Relaxed structures: Im-3m V(111) on P42/nmc ZrO2(101)

3 cells of V(111) on 2 of ZrO2(101), with [11-2] along [010]; the film is strained by +0.1% and −1.4% in the plane and +1.1% along its normal. The learned potential PET-MAD placed the film on the substrate, for up to three pairs of terminations. DFT then relaxed up to 6 Å on each side of the interface, with the rest of the substrate held and the rest of the film rigid, and the same atoms of each slab alone.

The interface (O56V42Zr28), relaxed in r2SCAN+rVV10:
126
Lattice="-7.1917 0 0 -3.5958 -6.3232 0 0 0 44.8" pbc="T T F"
O -5.413 -0.567 6.515
O -1.818 -0.567 6.515
O -7.19 -4.065 6.731
O -3.594 -4.065 6.731
Zr -8.994 -5.008 7.345
Zr -5.399 -5.008 7.345
Zr -7.173 -1.747 7.461
Zr -3.577 -1.747 7.461
O -5.387 -2.622 8.033
O -1.791 -2.622 8.033
O -7.2 -6.211 8.292
O -3.604 -6.211 8.292
O -8.995 -4.787 9.429
O -5.399 -4.787 9.429
O -7.187 -2.025 9.697
O -3.591 -2.025 9.697
Zr -7.19 -6.034 10.344
Zr -3.594 -6.034 10.344
Zr -5.392 -2.908 10.289
Zr -1.796 -2.908 10.289
O -5.393 -0.58 10.916
O -1.797 -0.58 10.916
O -7.193 -4.152 11.195
O -3.597 -4.152 11.195
O -5.394 -2.713 12.379
O -1.798 -2.713 12.379
O -7.192 -6.301 12.674
O -3.596 -6.301 12.674
Zr -7.192 -3.995 13.266
Zr -3.596 -3.995 13.266
Zr -5.394 -0.834 13.266
Zr -1.798 -0.834 13.266
O -8.99 -4.852 13.858
O -5.394 -4.852 13.858
O -7.192 -2.117 14.152
O -3.596 -2.117 14.152
O -5.394 -0.668 15.337
O -1.798 -0.668 15.337
O -7.192 -4.256 15.631
O -3.596 -4.256 15.631
Zr -8.99 -5.112 16.223
Zr -5.394 -5.112 16.223
Zr -7.192 -1.951 16.223
Zr -3.596 -1.951 16.223
O -5.394 -2.807 16.816
O -1.798 -2.807 16.816
O -7.192 -0.072 17.11
O -3.596 -0.072 17.11
O -8.99 -4.946 18.294
O -5.394 -4.946 18.294
O -7.192 -2.211 18.589
O -3.596 -2.211 18.589
Zr -7.192 -6.229 19.181
Zr -3.596 -6.229 19.181
Zr -5.394 -3.067 19.181
Zr -1.798 -3.067 19.181
O -5.394 -0.762 19.773
O -1.798 -0.762 19.773
O -7.192 -4.35 20.068
O -3.596 -4.35 20.068
O -1.827 -2.957 21.235
O -5.217 -2.835 21.243
O -0.078 -0.09 21.512
O -3.597 -0.187 21.706
Zr -3.625 -4.138 22.086
Zr -5.537 -0.994 22.11
Zr -7.301 -4.204 22.195
Zr -1.795 -1.099 22.245
O -9.101 -5.126 22.822
O -5.413 -4.775 22.907
O -7.208 -2.307 22.88
O -3.177 -2.486 23.29
O -5.389 -1.122 24.129
O -1.2 -0.564 24.16
O -7.423 -4.215 24.5
Zr -8.865 -5.56 25.037
Zr -5.601 -5.204 25.099
O -3.517 -4.567 25.232
Zr -7.292 -2.035 25.157
Zr -3.801 -2.394 25.321
O -3.443 -0.276 25.53
O -5.626 -3.163 25.742
O -1.898 -2.352 26.127
O -6.273 -0.506 26.382
V -3.332 -5.132 27.283
V -2.886 -0.854 27.367
V -6.03 -3.324 27.626
V -8.827 -3.123 27.923
V -5.406 -0.985 28.069
V -5.332 -5.43 28.407
V -3.967 -3.134 28.933
V -7.802 -5.286 28.959
V -7.702 -1.185 29.114
V -10.088 -5.301 29.888
V -2.938 -1.075 29.931
V -6.508 -3.204 29.981
V -8.906 -3.198 30.727
V -5.29 -1.069 30.74
V -5.282 -5.317 30.858
V -7.718 -5.327 31.637
V -4.051 -3.188 31.62
V -7.679 -1.105 31.664
V -10.047 -5.297 32.518
V -6.472 -3.201 32.511
V -2.889 -1.111 32.51
V -5.255 -5.311 33.351
V -8.85 -3.203 33.351
V -5.255 -1.095 33.351
V -7.647 -5.313 34.201
V -4.051 -3.206 34.201
V -7.647 -1.098 34.201
V -10.038 -5.315 35.077
V -6.443 -3.207 35.077
V -2.847 -1.099 35.077
V -5.242 -5.315 35.96
V -8.838 -3.207 35.96
V -5.242 -1.099 35.96
V -7.635 -5.319 36.906
V -4.039 -3.211 36.906
V -7.635 -1.104 36.906
V -10.029 -5.321 37.498
V -6.433 -3.213 37.498
V -2.837 -1.106 37.498
V -5.235 -5.318 38.29
V -8.831 -3.211 38.29
V -5.235 -1.103 38.29

The strained slab of Im-3m V(111) alone (V42), relaxed in r2SCAN+rVV10:
42
Lattice="-7.1917 0 0 -3.5958 -6.3232 0 0 0 24" pbc="T T F"
V -10.14 -5.26 6.66
V -6.547 -3.159 6.66
V -2.954 -1.046 6.66
V -5.342 -5.264 7.39
V -8.938 -3.155 7.39
V -5.343 -1.049 7.39
V -7.738 -5.263 8.066
V -4.142 -3.156 8.067
V -7.738 -1.048 8.068
V -10.136 -5.263 8.998
V -6.54 -3.156 8.998
V -2.944 -1.048 8.998
V -5.333 -5.265 9.839
V -8.929 -3.157 9.839
V -5.333 -1.049 9.839
V -7.726 -5.266 10.716
V -4.13 -3.158 10.717
V -7.726 -1.051 10.717
V -10.112 -5.271 11.617
V -6.516 -3.164 11.617
V -2.921 -1.056 11.617
V -5.3 -5.274 12.43
V -8.896 -3.167 12.43
V -5.3 -1.059 12.43
V -7.692 -5.277 13.28
V -4.097 -3.169 13.28
V -7.692 -1.061 13.28
V -10.084 -5.278 14.156
V -6.488 -3.171 14.156
V -2.892 -1.063 14.156
V -5.288 -5.278 15.039
V -8.883 -3.171 15.039
V -5.288 -1.063 15.039
V -7.68 -5.283 15.985
V -4.085 -3.175 15.985
V -7.68 -1.067 15.985
V -10.074 -5.285 16.578
V -6.478 -3.177 16.578
V -2.882 -1.069 16.578
V -5.28 -5.282 17.369
V -8.876 -3.174 17.369
V -5.28 -1.066 17.369
